Relaxed structures from a DFT study of these cases:
- the reaction Ga(CF3COO)* + CF3COOH(g) → Ga(CF3COO)2* + H* (on O) at a top Ga atom (originally bonded to 3 O) on bare β-Ga2O3(010)
- a top Ga atom (originally bonded to 3 O) carrying 1 CF3COO (the surface has 1 H on its O atoms) on bare β-Ga2O3(010)
- a top Ga atom (originally bonded to 3 O) carrying 2 CF3COO (the surface has 2 H on its O atoms) on bare β-Ga2O3(010)

They can include metastable forms and reference structures, such as a clean host or a free molecule. Learned potentials proposed many of the starting structures, and made any amorphous part.

A slab (C4F6Ga48H2O76), relaxed in r2SCAN+rVV10 with the first 40 atoms held:
136
Lattice="11.595 0 0 -2.9132 11.8541 0 0 0 27.5" pbc="T T F"
O 1.456 0.069 6.014
O 7.253 0.069 6.014
O 1.499 3.641 6.036
O 7.296 3.641 6.036
O 4.134 3.983 6
O 9.931 3.983 6
O -1.263 7.878 6
O 4.535 7.878 6
O 1.372 8.219 6.035
O 7.17 8.219 6.035
O 1.416 11.791 6.014
O 7.213 11.791 6.014
Ga 1.415 1.8 6.404
Ga 7.213 1.8 6.404
Ga -0.049 4.481 6.366
Ga 5.748 4.481 6.366
Ga 2.92 7.38 6.366
Ga 8.718 7.38 6.366
Ga 1.456 10.06 6.404
Ga 7.253 10.06 6.404
Ga 4.34 0.983 7.488
Ga 10.137 0.983 7.488
Ga 3.006 4.064 7.471
Ga 8.803 4.064 7.471
Ga -0.135 7.796 7.471
Ga 5.663 7.796 7.471
Ga -1.469 10.877 7.488
Ga 4.329 10.877 7.488
O 0.099 5.854 7.574
O 5.896 5.854 7.574
O 2.772 6.006 7.574
O 8.57 6.006 7.574
O 0.068 2.008 7.723
O 5.866 2.008 7.723
O 2.818 2.07 7.684
O 8.616 2.07 7.684
O 0.053 9.79 7.684
O 5.85 9.79 7.684
O 2.803 9.852 7.722
O 8.6 9.852 7.722
O 4.192 4.09 9.047
O 9.981 4.111 9.043
O -1.333 7.768 9.039
O 4.447 7.786 9.035
O 4.316 0.011 9.099
O 10.112 0.01 9.122
O 1.564 3.894 9.099
O 7.359 3.881 9.124
O 1.307 7.986 9.116
O -1.41 11.842 9.109
O 4.385 11.806 9.149
Ga 1.328 1.891 9.243
Ga 7.143 1.86 9.233
Ga 0.017 4.928 9.184
Ga 5.81 4.923 9.168
Ga 2.83 6.931 9.187
Ga 8.645 6.936 9.197
O 7.1 7.982 9.152
Ga 1.594 9.967 9.278
Ga 7.353 9.964 9.268
Ga 2.98 4.02 10.516
Ga 8.803 4.024 10.509
Ga -0.154 7.85 10.507
Ga 5.587 7.881 10.503
Ga 4.31 1.048 10.611
O 2.763 2.082 10.61
O 8.59 2.061 10.633
Ga 10.13 1.005 10.668
O 0.124 1.913 10.714
O 5.931 1.905 10.706
O 2.893 5.946 10.71
O 0.091 5.961 10.678
O 5.862 5.977 10.676
O 8.558 5.954 10.736
O 5.925 9.747 10.659
O 0.138 9.759 10.653
O 8.647 9.935 10.717
Ga 4.401 10.82 10.732
Ga -1.343 10.876 10.661
O 2.792 9.935 10.779
O 4.266 3.907 12.002
O 10.059 4.044 11.991
O -1.364 7.846 12.049
O 4.171 0.007 12.117
O 7.31 3.805 12.096
O 1.53 3.923 12.074
Ga 5.791 4.838 12.124
O 1.533 0.012 12.234
Ga 7.089 1.871 12.246
O 4.543 7.849 12.176
O 1.477 7.993 12.189
O 7.171 11.825 12.243
O 7.442 -0.001 12.267
Ga 1.223 1.933 12.334
Ga 0.021 4.986 12.277
Ga 2.938 6.882 12.323
Ga 8.722 6.881 12.347
Ga 1.653 9.972 12.385
Ga 7.84 10.051 12.397
O 7.31 8.163 12.563
Ga 8.811 3.991 13.335
Ga 2.955 4.103 13.354
Ga -0.017 7.73 13.368
Ga 5.79 7.599 13.479
O 8.59 2.211 13.637
Ga 4.078 1.053 13.655
Ga 10.128 1.135 13.7
O 0.018 2.08 13.701
O 2.779 2.323 13.669
O 6.069 5.78 13.694
O 0.074 9.507 13.685
O 5.861 1.465 13.762
O 8.526 5.729 13.792
O 3.093 5.826 13.785
O -0.006 5.996 13.775
Ga -1.198 10.835 13.795
H 7.103 5.713 13.896
O 2.624 10.261 13.938
O 8.724 10.22 13.98
Ga 3.824 11.567 13.975
O 5.301 10.014 14.538
O 0.16 11.782 14.837
H 0.741 11.019 15.029
O 5.476 7.945 15.282
C 5.181 9.171 15.435
O 9.715 0.505 15.456
O 7.459 0.473 15.626
C 8.614 0.696 16.031
F 3.501 10.134 16.819
C 4.674 9.505 16.864
F 8.854 2.686 17.217
C 8.713 1.362 17.425
F 5.573 10.304 17.469
F 4.54 8.41 17.595
F 9.771 0.929 18.102
F 7.62 1.167 18.154

A slab (C4F6Ga48H2O76), relaxed in r2SCAN+rVV10 with the first 40 atoms held:
136
Lattice="11.595 0 0 -2.9132 11.8541 0 0 0 27.5" pbc="T T F"
O 1.456 0.069 6.014
O 7.253 0.069 6.014
O 1.499 3.641 6.036
O 7.296 3.641 6.036
O 4.134 3.983 6
O 9.931 3.983 6
O -1.263 7.878 6
O 4.535 7.878 6
O 1.372 8.219 6.035
O 7.17 8.219 6.035
O 1.416 11.791 6.014
O 7.213 11.791 6.014
Ga 1.415 1.8 6.404
Ga 7.213 1.8 6.404
Ga -0.049 4.481 6.366
Ga 5.748 4.481 6.366
Ga 2.92 7.38 6.366
Ga 8.718 7.38 6.366
Ga 1.456 10.06 6.404
Ga 7.253 10.06 6.404
Ga 4.34 0.983 7.488
Ga 10.137 0.983 7.488
Ga 3.006 4.064 7.471
Ga 8.803 4.064 7.471
Ga -0.135 7.796 7.471
Ga 5.663 7.796 7.471
Ga -1.469 10.877 7.488
Ga 4.329 10.877 7.488
O 0.099 5.854 7.574
O 5.896 5.854 7.574
O 2.772 6.006 7.574
O 8.57 6.006 7.574
O 0.068 2.008 7.723
O 5.866 2.008 7.723
O 2.818 2.07 7.684
O 8.616 2.07 7.684
O 0.053 9.79 7.684
O 5.85 9.79 7.684
O 2.803 9.852 7.722
O 8.6 9.852 7.722
O 4.188 4.088 9.044
O 9.979 4.093 9.047
O -1.333 7.781 9.035
O 4.307 0.013 9.102
O 10.107 0.007 9.114
O 1.559 3.891 9.102
O 7.36 3.874 9.123
O 4.46 7.799 9.056
O 1.307 7.991 9.121
O -1.411 11.845 9.099
O 4.378 11.805 9.149
Ga 1.32 1.896 9.241
Ga 7.14 1.866 9.23
Ga 0.008 4.922 9.188
Ga 5.811 4.923 9.178
Ga 2.846 6.938 9.188
Ga 8.643 6.937 9.199
O 7.1 7.984 9.152
Ga 1.589 9.968 9.242
Ga 7.341 9.958 9.255
Ga 2.974 4.029 10.516
Ga 8.806 4.023 10.53
Ga -0.159 7.83 10.503
Ga 5.607 7.872 10.549
Ga 4.3 1.061 10.608
O 8.574 2.037 10.639
O 2.745 2.074 10.619
Ga -1.379 10.882 10.647
Ga 10.12 0.992 10.663
O 0.112 1.899 10.713
O 5.929 1.886 10.714
O 0.074 5.948 10.685
O 2.878 5.956 10.712
O 5.864 5.967 10.679
O 8.593 5.952 10.729
O 0.137 9.78 10.66
O 5.93 9.763 10.671
O 8.626 9.943 10.701
Ga 4.402 10.82 10.731
O 2.778 9.958 10.761
O 4.242 3.894 11.974
O 10.052 3.986 12.022
O -1.356 7.891 12.035
O 4.172 0.022 12.138
O 7.309 3.803 12.06
O 1.505 3.907 12.083
O 1.54 0.009 12.212
Ga 7.121 1.881 12.227
Ga 5.78 4.843 12.167
O 4.563 7.876 12.214
O 1.473 8.018 12.164
Ga 1.512 9.975 12.217
O 7.144 11.832 12.248
Ga 1.218 1.943 12.319
Ga -0.013 4.979 12.298
Ga 2.962 6.917 12.316
O 4.475 11.837 12.29
Ga 8.732 6.88 12.356
Ga 7.764 10.016 12.361
O 7.277 8.122 12.469
Ga 2.963 4.163 13.34
Ga 8.73 4.077 13.358
Ga -0.022 7.745 13.352
Ga 5.865 7.392 13.481
Ga 4.054 1.09 13.648
O 8.571 2.243 13.64
Ga 10.113 1.183 13.678
O 2.803 2.394 13.734
O 5.886 5.649 13.742
O 0.124 9.552 13.691
O 5.845 1.427 13.815
O 0.091 1.968 13.762
O 8.703 5.8 13.8
O 2.96 5.877 13.788
O 0.041 6.023 13.771
Ga -1.243 10.805 13.762
O 8.705 10.133 13.922
O 2.616 10.267 13.88
Ga 3.89 11.633 14.033
O 5.216 10.106 14.468
H 1.971 10.111 14.584
O 2.831 0.07 14.828
H 2.325 0.818 15.185
O 5.646 8.069 15.224
O 9.719 0.515 15.449
C 5.189 9.231 15.351
O 7.474 0.52 15.708
C 8.652 0.712 16.076
F 3.395 10.128 16.645
C 4.574 9.49 16.756
F 9.05 2.636 17.332
F 4.371 8.363 17.413
C 8.82 1.321 17.488
F 5.406 10.257 17.477
F 9.858 0.784 18.124
F 7.731 1.169 18.233

A slab (C4F6Ga48H2O76), relaxed in r2SCAN+rVV10 with the first 40 atoms held:
136
Lattice="11.595 0 0 -2.9132 11.8541 0 0 0 27.5" pbc="T T F"
O 1.456 0.069 6.014
O 7.253 0.069 6.014
O 1.499 3.641 6.036
O 7.296 3.641 6.036
O 4.134 3.983 6
O 9.931 3.983 6
O -1.263 7.878 6
O 4.535 7.878 6
O 1.372 8.219 6.035
O 7.17 8.219 6.035
O 1.416 11.791 6.014
O 7.213 11.791 6.014
Ga 1.415 1.8 6.404
Ga 7.213 1.8 6.404
Ga -0.049 4.481 6.366
Ga 5.748 4.481 6.366
Ga 2.92 7.38 6.366
Ga 8.718 7.38 6.366
Ga 1.456 10.06 6.404
Ga 7.253 10.06 6.404
Ga 4.34 0.983 7.488
Ga 10.137 0.983 7.488
Ga 3.006 4.064 7.471
Ga 8.803 4.064 7.471
Ga -0.135 7.796 7.471
Ga 5.663 7.796 7.471
Ga -1.469 10.877 7.488
Ga 4.329 10.877 7.488
O 0.099 5.854 7.574
O 5.896 5.854 7.574
O 2.772 6.006 7.574
O 8.57 6.006 7.574
O 0.068 2.008 7.723
O 5.866 2.008 7.723
O 2.818 2.07 7.684
O 8.616 2.07 7.684
O 0.053 9.79 7.684
O 5.85 9.79 7.684
O 2.803 9.852 7.722
O 8.6 9.852 7.722
O 4.191 4.092 9.039
O 9.978 4.105 9.05
O -1.331 7.758 9.035
O 4.309 0.017 9.108
O 10.113 0.007 9.118
O 1.564 3.894 9.098
O 7.356 3.876 9.118
O 4.469 7.799 9.064
O 1.316 7.983 9.117
O -1.418 11.841 9.105
Ga 1.324 1.887 9.239
Ga 7.134 1.86 9.241
Ga 0.011 4.92 9.173
Ga 5.813 4.924 9.172
Ga 2.855 6.942 9.185
Ga 8.638 6.932 9.198
O 7.102 7.986 9.152
O 4.385 11.804 9.151
Ga 1.593 9.972 9.278
Ga 7.353 9.959 9.257
Ga 2.979 4.026 10.499
Ga 8.791 4.014 10.521
Ga -0.146 7.847 10.486
Ga 4.301 1.046 10.63
O 2.75 2.079 10.623
O 8.582 2.059 10.622
Ga 5.62 7.876 10.555
O 0.126 9.75 10.636
Ga -1.363 10.856 10.646
Ga 10.122 1.011 10.656
O 0.109 1.935 10.701
O 5.922 1.898 10.723
O 0.098 5.949 10.677
O 8.581 5.941 10.726
O 2.88 5.958 10.715
O 5.872 5.972 10.67
O 5.948 9.763 10.7
O 8.636 9.91 10.702
Ga 4.409 10.831 10.744
O 2.794 9.951 10.776
O 4.248 3.939 11.962
O 10.043 4.005 12.027
O -1.335 7.78 12.049
O 4.14 0.002 12.141
O 7.313 3.811 12.074
O 1.52 3.896 12.084
O 1.508 0.004 12.197
O 10.088 0.001 12.236
Ga -0.007 4.92 12.212
Ga 5.802 4.862 12.157
O 4.566 7.847 12.226
O 1.484 8.018 12.197
O 7.448 0.016 12.272
Ga 1.23 1.914 12.302
Ga 7.08 1.877 12.272
Ga 2.973 6.927 12.302
Ga 8.696 6.86 12.349
Ga 7.728 10.024 12.339
Ga 1.685 9.997 12.395
O 7.261 8.095 12.461
Ga 3.004 4.102 13.323
Ga -0.026 7.838 13.328
Ga 8.726 4.066 13.375
Ga 5.861 7.413 13.519
O 8.581 2.256 13.643
Ga 4.069 0.996 13.701
Ga 10.119 1.186 13.68
O 0.088 2.011 13.733
O 2.837 2.354 13.713
O 5.813 5.655 13.743
O 0.076 9.589 13.679
O 5.848 1.421 13.793
O 2.731 5.83 13.775
O 8.781 5.795 13.811
O 0.22 6.032 13.761
Ga -1.285 10.818 13.764
O 8.674 10.109 13.897
O 2.688 10.223 13.908
H 1.238 5.936 13.95
Ga 3.866 11.542 13.998
O 5.362 10.082 14.502
O 2.742 0.091 14.845
H 2.235 0.871 15.127
O 5.651 8.022 15.265
O 9.745 0.558 15.449
C 5.294 9.228 15.395
O 7.492 0.507 15.638
C 8.646 0.74 16.034
C 4.765 9.54 16.824
F 3.582 10.147 16.777
F 8.895 2.733 17.216
C 8.755 1.409 17.424
F 4.642 8.436 17.545
F 5.643 10.348 17.452
F 9.821 0.979 18.094
F 7.67 1.214 18.164

A slab (C4F6Ga48H2O76), relaxed in r2SCAN+rVV10 with the first 40 atoms held:
136
Lattice="11.595 0 0 -2.9132 11.8541 0 0 0 27.5" pbc="T T F"
O 1.456 0.069 6.014
O 7.253 0.069 6.014
O 1.499 3.641 6.036
O 7.296 3.641 6.036
O 4.134 3.983 6
O 9.931 3.983 6
O -1.263 7.878 6
O 4.535 7.878 6
O 1.372 8.219 6.035
O 7.17 8.219 6.035
O 1.416 11.791 6.014
O 7.213 11.791 6.014
Ga 1.415 1.8 6.404
Ga 7.213 1.8 6.404
Ga -0.049 4.481 6.366
Ga 5.748 4.481 6.366
Ga 2.92 7.38 6.366
Ga 8.718 7.38 6.366
Ga 1.456 10.06 6.404
Ga 7.253 10.06 6.404
Ga 4.34 0.983 7.488
Ga 10.137 0.983 7.488
Ga 3.006 4.064 7.471
Ga 8.803 4.064 7.471
Ga -0.135 7.796 7.471
Ga 5.663 7.796 7.471
Ga -1.469 10.877 7.488
Ga 4.329 10.877 7.488
O 0.099 5.854 7.574
O 5.896 5.854 7.574
O 2.772 6.006 7.574
O 8.57 6.006 7.574
O 0.068 2.008 7.723
O 5.866 2.008 7.723
O 2.818 2.07 7.684
O 8.616 2.07 7.684
O 0.053 9.79 7.684
O 5.85 9.79 7.684
O 2.803 9.852 7.722
O 8.6 9.852 7.722
O 4.198 4.079 9.045
O 9.996 4.084 9.032
O -1.343 7.782 9.035
O 4.481 7.783 9.049
O 4.293 0.017 9.121
O 10.099 0.024 9.124
O 1.573 3.873 9.101
O 7.355 3.879 9.137
O 1.292 7.986 9.113
O 7.114 7.992 9.142
O -1.415 11.838 9.107
O 4.348 11.836 9.118
Ga 1.328 1.889 9.245
Ga 0.027 4.904 9.178
Ga 5.81 4.926 9.186
Ga 8.638 6.926 9.195
Ga 2.856 6.959 9.171
Ga 1.537 9.968 9.197
Ga 7.132 1.889 9.275
Ga 7.328 9.978 9.278
Ga 3.001 4.023 10.518
Ga 8.829 3.995 10.51
Ga -0.173 7.796 10.499
Ga 5.666 7.878 10.54
O 2.78 2.076 10.649
O 8.588 2.076 10.631
O 0.07 9.775 10.634
O 5.858 9.786 10.609
Ga 4.338 10.822 10.645
Ga 4.31 1.02 10.666
Ga 10.112 1.011 10.679
O 0.134 1.888 10.725
O 0.058 5.923 10.68
O 2.848 5.936 10.663
O 8.615 5.908 10.709
O 5.877 5.971 10.687
O 2.722 9.942 10.724
Ga -1.469 10.887 10.667
O 5.925 1.871 10.768
O 8.536 9.998 10.778
O 4.264 4.014 12.023
O 10.032 4.003 12.048
O 1.516 3.926 12.065
O -1.344 7.855 12.052
O 4.473 7.876 12.096
O 1.452 7.974 12.121
Ga 1.386 9.942 12.09
O 1.605 0.024 12.216
O 7.222 3.819 12.19
Ga 5.781 4.973 12.232
O 7.251 8.029 12.249
O 1.367 11.826 12.236
O 4.348 11.82 12.243
O 10.042 0.045 12.295
Ga 1.265 1.94 12.324
Ga -0.009 4.969 12.298
Ga 2.934 6.859 12.26
Ga 8.713 6.882 12.303
Ga 6.897 1.886 12.455
Ga 7.667 10.003 12.51
Ga 8.723 4.028 13.357
Ga 2.937 4.132 13.353
Ga 0 7.747 13.366
Ga 5.719 7.917 13.463
O 0.254 9.576 13.628
Ga 4.124 1.089 13.743
Ga 10.151 1.276 13.683
O 8.565 2.235 13.732
O 2.789 2.356 13.678
O 6.111 9.729 13.701
Ga 4.745 10.893 13.714
O 0.112 2.077 13.75
O 8.501 5.779 13.782
O 2.988 5.862 13.768
O -0.029 6.014 13.776
O 6.006 6.059 13.767
Ga -1.147 10.807 13.753
O 5.765 1.747 13.901
O 8.875 10.012 13.894
H 7.016 5.94 13.96
O 3.221 9.809 14.203
O 2.851 0.078 14.865
O 4.393 8.068 15.037
C 3.436 8.846 15.021
H 2.313 0.82 15.185
O 9.939 0.433 15.446
O 4.867 11.633 15.45
F 1.411 7.779 15.629
C 8.876 0.097 15.99
C 2.343 8.637 16.102
F 1.745 9.781 16.41
F 2.865 8.107 17.198
C 8.843 0.031 17.535
F 5.615 10.64 17.914
F 7.908 0.864 17.999
F 10.013 0.358 18.066

A slab (C4F6Ga48H2O76), relaxed in r2SCAN+rVV10 with the first 40 atoms held:
136
Lattice="11.595 0 0 -2.9132 11.8541 0 0 0 27.5" pbc="T T F"
O 1.456 0.069 6.014
O 7.253 0.069 6.014
O 1.499 3.641 6.036
O 7.296 3.641 6.036
O 4.134 3.983 6
O 9.931 3.983 6
O -1.263 7.878 6
O 4.535 7.878 6
O 1.372 8.219 6.035
O 7.17 8.219 6.035
O 1.416 11.791 6.014
O 7.213 11.791 6.014
Ga 1.415 1.8 6.404
Ga 7.213 1.8 6.404
Ga -0.049 4.481 6.366
Ga 5.748 4.481 6.366
Ga 2.92 7.38 6.366
Ga 8.718 7.38 6.366
Ga 1.456 10.06 6.404
Ga 7.253 10.06 6.404
Ga 4.34 0.983 7.488
Ga 10.137 0.983 7.488
Ga 3.006 4.064 7.471
Ga 8.803 4.064 7.471
Ga -0.135 7.796 7.471
Ga 5.663 7.796 7.471
Ga -1.469 10.877 7.488
Ga 4.329 10.877 7.488
O 0.099 5.854 7.574
O 5.896 5.854 7.574
O 2.772 6.006 7.574
O 8.57 6.006 7.574
O 0.068 2.008 7.723
O 5.866 2.008 7.723
O 2.818 2.07 7.684
O 8.616 2.07 7.684
O 0.053 9.79 7.684
O 5.85 9.79 7.684
O 2.803 9.852 7.722
O 8.6 9.852 7.722
O 4.203 4.083 9.04
O 9.996 4.082 9.033
O -1.348 7.784 9.032
O 4.476 7.783 9.047
O 4.291 0.017 9.12
O 10.103 0.025 9.125
O 1.577 3.874 9.101
O 7.356 3.881 9.137
O 1.289 7.983 9.116
O 7.111 7.993 9.143
O -1.416 11.833 9.109
O 4.349 11.838 9.116
Ga 1.331 1.886 9.242
Ga 0.025 4.901 9.176
Ga 5.815 4.931 9.187
Ga 8.634 6.924 9.199
Ga 2.852 6.956 9.173
Ga 1.536 9.967 9.196
Ga 7.134 1.891 9.274
Ga 7.329 9.979 9.278
Ga 3.01 4.018 10.509
Ga 8.834 3.998 10.52
Ga -0.186 7.791 10.497
Ga 5.657 7.886 10.536
O 2.782 2.072 10.646
O 8.586 2.076 10.629
O 0.071 9.767 10.637
O 5.864 9.791 10.607
Ga 4.34 10.824 10.642
Ga 4.317 1.02 10.666
Ga 10.112 1.015 10.679
O 0.138 1.887 10.723
O 0.065 5.92 10.678
O 2.858 5.936 10.673
O 8.617 5.909 10.711
O 5.874 5.98 10.69
O 2.722 9.948 10.718
Ga -1.467 10.879 10.667
O 5.929 1.874 10.767
O 8.537 9.989 10.783
O 4.278 3.998 12.006
O 10.039 3.98 12.049
O 1.523 3.929 12.064
O -1.34 7.838 12.057
O 4.457 7.939 12.088
O 1.471 7.977 12.134
Ga 1.392 9.938 12.089
O 1.609 0.016 12.215
O 7.237 3.829 12.18
Ga 5.806 4.965 12.224
O 1.372 11.821 12.232
O 4.358 11.829 12.233
O 10.052 0.056 12.299
Ga 1.266 1.928 12.317
Ga -0.02 4.962 12.295
Ga 2.95 6.88 12.254
Ga 8.709 6.857 12.334
O 7.241 8.006 12.266
Ga 6.914 1.895 12.451
Ga 7.677 10.014 12.515
Ga 2.94 4.1 13.32
Ga 8.72 4.061 13.381
Ga 0.002 7.74 13.364
Ga 5.74 7.942 13.447
O 0.26 9.57 13.628
Ga 4.139 1.077 13.741
Ga 10.153 1.303 13.679
O 0.126 2.081 13.749
O 2.795 2.337 13.675
O 8.564 2.25 13.723
O 6.124 9.748 13.701
Ga 4.763 10.919 13.711
O 3.108 5.838 13.771
O 8.584 5.79 13.793
O 0.095 6.007 13.768
O 5.671 6.054 13.77
Ga -1.138 10.802 13.755
O 5.772 1.75 13.894
O 8.885 10.007 13.893
H 4.689 5.948 14.011
O 3.218 9.869 14.21
O 2.864 0.071 14.865
O 4.379 8.123 15.041
C 3.425 8.907 15.027
H 2.327 0.815 15.182
O 9.94 0.467 15.445
O 4.872 11.66 15.449
F 1.439 7.789 15.656
C 8.868 0.154 15.99
C 2.332 8.699 16.108
F 1.69 9.826 16.377
F 2.869 8.224 17.224
C 8.845 0.231 17.535
F 8.768 1.517 17.898
F 4.886 11.436 18.04
F 7.047 11.564 18.042

A slab (C4F6Ga48H2O76), relaxed in r2SCAN+rVV10 with the first 40 atoms held:
136
Lattice="11.595 0 0 -2.9132 11.8541 0 0 0 27.5" pbc="T T F"
O 1.456 0.069 6.014
O 7.253 0.069 6.014
O 1.499 3.641 6.036
O 7.296 3.641 6.036
O 4.134 3.983 6
O 9.931 3.983 6
O -1.263 7.878 6
O 4.535 7.878 6
O 1.372 8.219 6.035
O 7.17 8.219 6.035
O 1.416 11.791 6.014
O 7.213 11.791 6.014
Ga 1.415 1.8 6.404
Ga 7.213 1.8 6.404
Ga -0.049 4.481 6.366
Ga 5.748 4.481 6.366
Ga 2.92 7.38 6.366
Ga 8.718 7.38 6.366
Ga 1.456 10.06 6.404
Ga 7.253 10.06 6.404
Ga 4.34 0.983 7.488
Ga 10.137 0.983 7.488
Ga 3.006 4.064 7.471
Ga 8.803 4.064 7.471
Ga -0.135 7.796 7.471
Ga 5.663 7.796 7.471
Ga -1.469 10.877 7.488
Ga 4.329 10.877 7.488
O 0.099 5.854 7.574
O 5.896 5.854 7.574
O 2.772 6.006 7.574
O 8.57 6.006 7.574
O 0.068 2.008 7.723
O 5.866 2.008 7.723
O 2.818 2.07 7.684
O 8.616 2.07 7.684
O 0.053 9.79 7.684
O 5.85 9.79 7.684
O 2.803 9.852 7.722
O 8.6 9.852 7.722
O 4.211 4.077 9.033
O 9.997 4.059 9.03
O -1.336 7.784 9.035
O 4.482 7.785 9.044
O 4.305 0.025 9.125
O 10.092 0.035 9.136
O 1.581 3.87 9.088
O 7.359 3.872 9.145
O 1.291 7.984 9.105
O 7.122 8.004 9.148
O -1.418 11.823 9.122
O 4.351 11.842 9.112
Ga 1.338 1.875 9.246
Ga 7.122 1.889 9.245
Ga 0.029 4.891 9.17
Ga 5.814 4.933 9.185
Ga 8.645 6.937 9.197
Ga 2.854 6.962 9.169
Ga 1.526 9.972 9.198
Ga 7.342 9.987 9.293
Ga 3.011 4.014 10.501
Ga 8.835 4.015 10.509
Ga -0.161 7.783 10.501
Ga 5.664 7.894 10.533
O 2.792 2.069 10.624
O 0.074 9.779 10.634
O 5.859 9.794 10.597
Ga 4.328 10.804 10.622
Ga 4.318 1.02 10.683
Ga 10.13 0.999 10.704
O 0.145 1.879 10.73
O 8.56 2.054 10.695
O 0.062 5.903 10.67
O 2.885 5.936 10.66
O 8.612 5.913 10.7
O 5.889 5.99 10.68
O 2.715 9.938 10.72
Ga -1.45 10.905 10.717
O 5.936 1.881 10.753
O 8.539 10.025 10.809
O 1.548 3.938 12.027
O 4.297 3.996 11.988
O 10.024 3.988 12.027
O -1.332 7.824 12.041
O 1.466 7.95 12.077
O 4.48 7.942 12.097
Ga 1.375 9.943 12.098
O 7.244 3.838 12.183
Ga 5.809 4.973 12.206
Ga 2.96 6.886 12.238
O 1.432 11.839 12.244
O 4.362 11.814 12.223
O 1.624 0.025 12.275
O 10.053 0.062 12.341
Ga 1.285 1.924 12.344
Ga 7.091 1.887 12.278
Ga -0.006 4.933 12.287
Ga 8.727 6.853 12.328
O 7.271 8.01 12.272
Ga 7.762 10.016 12.572
Ga 2.95 4.102 13.298
Ga 8.737 4.077 13.374
Ga 0.013 7.717 13.351
Ga 5.778 7.928 13.45
O 2.815 2.34 13.607
O 0.279 9.52 13.605
Ga 10.172 1.33 13.694
O 0.06 2.251 13.681
O 8.535 2.255 13.73
O 6.185 9.735 13.729
Ga 4.815 10.876 13.671
Ga 3.978 0.937 13.838
O 5.744 1.713 13.816
O 3.128 5.839 13.753
O 8.587 5.797 13.798
O 0.097 5.984 13.754
O 5.685 6.036 13.765
O 8.959 10.022 13.938
Ga -1.058 10.853 13.929
H 4.695 5.946 13.991
O 3.281 9.853 14.232
H 6.191 1.879 14.654
O 4.443 8.098 15.043
C 3.486 8.881 15.038
O 0.072 11.822 14.958
O 4.895 11.741 15.366
O 9.979 0.486 15.454
F 1.498 7.759 15.641
C 8.897 0.153 15.956
C 2.393 8.653 16.115
F 1.764 9.774 16.416
F 2.935 8.142 17.215
C 8.807 0.057 17.497
F 5.392 10.72 17.841
F 7.975 1.011 17.938
F 9.987 0.213 18.069
